Relaxed structures from a DFT study of HCN adsorbed on Ru(0001)

They can include metastable forms and reference structures, such as a clean host or a free molecule. Learned potentials proposed many of the starting structures, and made any amorphous part.

A slab (CHNRu64), relaxed in rev-vdW-DF2 with the first 32 atoms held:
67
Lattice="10.8425 0 0 -5.4212 9.3898 0 0 0 22.5" pbc="T T F"
Ru 0 1.565 6
Ru 2.711 1.565 6
Ru 5.421 1.565 6
Ru 8.132 1.565 6
Ru -1.355 3.912 6
Ru 1.355 3.912 6
Ru 4.066 3.912 6
Ru 6.777 3.912 6
Ru -2.711 6.26 6
Ru 0 6.26 6
Ru 2.711 6.26 6
Ru 5.421 6.26 6
Ru -4.066 8.607 6
Ru -1.355 8.607 6
Ru 1.355 8.607 6
Ru 4.066 8.607 6
Ru 1.355 0.783 8.138
Ru 4.066 0.783 8.138
Ru 6.777 0.783 8.138
Ru 9.487 0.783 8.138
Ru 0 3.13 8.138
Ru 2.711 3.13 8.138
Ru 5.421 3.13 8.138
Ru 8.132 3.13 8.138
Ru -1.355 5.477 8.138
Ru 1.355 5.477 8.138
Ru 4.066 5.477 8.138
Ru 6.777 5.477 8.138
Ru -2.711 7.825 8.138
Ru 0 7.825 8.138
Ru 2.711 7.825 8.138
Ru 5.421 7.825 8.138
Ru -2.704 6.261 10.229
Ru 0.005 1.557 10.272
Ru 2.718 1.56 10.264
Ru 5.429 1.557 10.272
Ru 8.138 1.569 10.262
Ru -1.347 3.918 10.287
Ru 1.362 3.91 10.264
Ru 4.073 3.911 10.264
Ru 6.78 3.918 10.284
Ru 0.018 6.267 10.258
Ru 2.72 6.251 10.274
Ru 5.414 6.266 10.253
Ru -4.045 8.598 10.283
Ru -1.362 8.599 10.282
Ru 1.37 8.614 10.271
Ru 4.065 8.611 10.272
Ru 1.374 0.762 12.331
Ru 4.051 0.764 12.333
Ru 6.785 0.797 12.329
Ru 9.492 0.797 12.327
Ru 0.028 3.106 12.333
Ru 2.714 3.124 12.322
Ru 5.396 3.101 12.335
Ru 1.344 5.478 12.329
Ru 4.085 5.475 12.331
Ru 2.711 7.811 12.329
Ru 0.054 7.861 12.322
Ru 5.381 7.857 12.323
Ru 8.135 3.177 12.404
Ru -1.241 5.425 12.389
Ru 6.666 5.42 12.39
Ru -2.71 7.857 12.413
N -2.704 6.197 13.619
C -2.718 4.872 13.921
H 8.118 4.545 14.969

A slab (CHNRu64), relaxed in rev-vdW-DF2 with the first 32 atoms held:
67
Lattice="10.8425 0 0 -5.4212 9.3898 0 0 0 22.5" pbc="T T F"
Ru 0 1.565 6
Ru 2.711 1.565 6
Ru 5.421 1.565 6
Ru 8.132 1.565 6
Ru -1.355 3.912 6
Ru 1.355 3.912 6
Ru 4.066 3.912 6
Ru 6.777 3.912 6
Ru -2.711 6.26 6
Ru 0 6.26 6
Ru 2.711 6.26 6
Ru 5.421 6.26 6
Ru -4.066 8.607 6
Ru -1.355 8.607 6
Ru 1.355 8.607 6
Ru 4.066 8.607 6
Ru 1.355 0.783 8.138
Ru 4.066 0.783 8.138
Ru 6.777 0.783 8.138
Ru 9.487 0.783 8.138
Ru 0 3.13 8.138
Ru 2.711 3.13 8.138
Ru 5.421 3.13 8.138
Ru 8.132 3.13 8.138
Ru -1.355 5.477 8.138
Ru 1.355 5.477 8.138
Ru 4.066 5.477 8.138
Ru 6.777 5.477 8.138
Ru -2.711 7.825 8.138
Ru 0 7.825 8.138
Ru 2.711 7.825 8.138
Ru 5.421 7.825 8.138
Ru 8.135 1.548 10.256
Ru 0.003 1.563 10.266
Ru 2.718 1.56 10.264
Ru 5.432 1.574 10.277
Ru -1.342 3.908 10.265
Ru 1.361 3.91 10.271
Ru 4.087 3.905 10.279
Ru 6.786 3.91 10.255
Ru -2.702 6.262 10.265
Ru 0.004 6.255 10.273
Ru 2.71 6.253 10.272
Ru 5.416 6.262 10.254
Ru -4.06 8.598 10.268
Ru -1.348 8.601 10.27
Ru 1.355 8.597 10.272
Ru 4.076 8.603 10.27
Ru 6.772 0.748 12.325
Ru 1.356 0.781 12.323
Ru 4.07 0.793 12.328
Ru 9.478 0.796 12.322
Ru 0.038 3.102 12.332
Ru 2.724 3.125 12.326
Ru 1.346 5.47 12.327
Ru 4.043 5.481 12.327
Ru -0.005 7.812 12.33
Ru 2.714 7.825 12.33
Ru 5.431 7.802 12.323
Ru -2.711 7.874 12.335
Ru 5.413 3.124 12.387
Ru 8.154 3.058 12.399
Ru -1.347 5.477 12.398
Ru 6.732 5.526 12.402
N -2.69 4.711 13.787
C 7.014 4.032 13.928
H 6.593 3.785 14.911

A slab (CHNRu64), relaxed in rev-vdW-DF2 with the first 32 atoms held:
67
Lattice="10.8425 0 0 -5.4212 9.3898 0 0 0 22.5" pbc="T T F"
Ru 0 1.565 6
Ru 2.711 1.565 6
Ru 5.421 1.565 6
Ru 8.132 1.565 6
Ru -1.355 3.912 6
Ru 1.355 3.912 6
Ru 4.066 3.912 6
Ru 6.777 3.912 6
Ru -2.711 6.26 6
Ru 0 6.26 6
Ru 2.711 6.26 6
Ru 5.421 6.26 6
Ru -4.066 8.607 6
Ru -1.355 8.607 6
Ru 1.355 8.607 6
Ru 4.066 8.607 6
Ru 1.355 0.783 8.138
Ru 4.066 0.783 8.138
Ru 6.777 0.783 8.138
Ru 9.487 0.783 8.138
Ru 0 3.13 8.138
Ru 2.711 3.13 8.138
Ru 5.421 3.13 8.138
Ru 8.132 3.13 8.138
Ru -1.355 5.477 8.138
Ru 1.355 5.477 8.138
Ru 4.066 5.477 8.138
Ru 6.777 5.477 8.138
Ru -2.711 7.825 8.138
Ru 0 7.825 8.138
Ru 2.711 7.825 8.138
Ru 5.421 7.825 8.138
Ru -0.002 1.551 10.278
Ru 2.719 1.571 10.272
Ru 5.427 1.569 10.272
Ru 8.149 1.551 10.279
Ru -1.348 3.909 10.265
Ru 1.365 3.91 10.27
Ru 4.072 3.91 10.273
Ru 6.781 3.91 10.271
Ru -2.708 6.259 10.266
Ru 0.012 6.26 10.268
Ru 2.713 6.251 10.265
Ru 5.432 6.25 10.265
Ru -4.05 8.613 10.257
Ru -1.347 8.601 10.27
Ru 1.351 8.61 10.254
Ru 4.073 8.601 10.256
Ru 1.382 0.803 12.325
Ru 4.068 0.781 12.331
Ru 6.762 0.8 12.327
Ru -0.006 3.123 12.328
Ru 2.718 3.14 12.33
Ru 5.423 3.141 12.327
Ru 8.142 3.122 12.326
Ru -1.354 5.478 12.324
Ru 1.313 5.454 12.336
Ru 6.819 5.46 12.332
Ru -2.725 7.826 12.323
Ru 0.023 7.828 12.323
Ru 9.488 0.792 12.386
Ru 4.07 5.467 12.4
Ru 2.65 7.842 12.401
Ru 5.49 7.843 12.399
N 4.061 7.011 13.789
C 4.08 8.335 13.935
H 4.081 8.825 14.918

A slab (CHNRu64), relaxed in rev-vdW-DF2 with the first 32 atoms held:
67
Lattice="10.8425 0 0 -5.4212 9.3898 0 0 0 22.5" pbc="T T F"
Ru 0 1.565 6
Ru 2.711 1.565 6
Ru 5.421 1.565 6
Ru 8.132 1.565 6
Ru -1.355 3.912 6
Ru 1.355 3.912 6
Ru 4.066 3.912 6
Ru 6.777 3.912 6
Ru -2.711 6.26 6
Ru 0 6.26 6
Ru 2.711 6.26 6
Ru 5.421 6.26 6
Ru -4.066 8.607 6
Ru -1.355 8.607 6
Ru 1.355 8.607 6
Ru 4.066 8.607 6
Ru 1.355 0.783 8.138
Ru 4.066 0.783 8.138
Ru 6.777 0.783 8.138
Ru 9.487 0.783 8.138
Ru 0 3.13 8.138
Ru 2.711 3.13 8.138
Ru 5.421 3.13 8.138
Ru 8.132 3.13 8.138
Ru -1.355 5.477 8.138
Ru 1.355 5.477 8.138
Ru 4.066 5.477 8.138
Ru 6.777 5.477 8.138
Ru -2.711 7.825 8.138
Ru 0 7.825 8.138
Ru 2.711 7.825 8.138
Ru 5.421 7.825 8.138
Ru 4.069 3.906 10.229
Ru 5.424 1.546 10.258
Ru 0.008 1.561 10.264
Ru 2.715 1.575 10.282
Ru 8.138 1.561 10.264
Ru -1.345 3.912 10.272
Ru 1.374 3.9 10.284
Ru 6.776 3.903 10.286
Ru -2.711 6.252 10.263
Ru -0.003 6.258 10.272
Ru 2.702 6.263 10.252
Ru 5.418 6.254 10.284
Ru -4.054 8.604 10.272
Ru -1.354 8.591 10.271
Ru 1.368 8.604 10.274
Ru 4.071 8.602 10.264
Ru 4.062 0.718 12.322
Ru 1.364 0.804 12.333
Ru 6.771 0.791 12.328
Ru 9.495 0.783 12.322
Ru 0.028 3.124 12.331
Ru 8.166 3.118 12.333
Ru -1.365 5.466 12.327
Ru 1.308 5.496 12.323
Ru -2.719 7.81 12.329
Ru 0.013 7.832 12.329
Ru 2.723 7.809 12.33
Ru 5.434 7.861 12.335
Ru 2.684 3.114 12.413
Ru 5.524 3.058 12.39
Ru 6.739 5.452 12.404
Ru 4.061 5.6 12.39
N 4.127 3.937 13.621
C 5.266 4.615 13.921
H 5.551 4.782 14.968
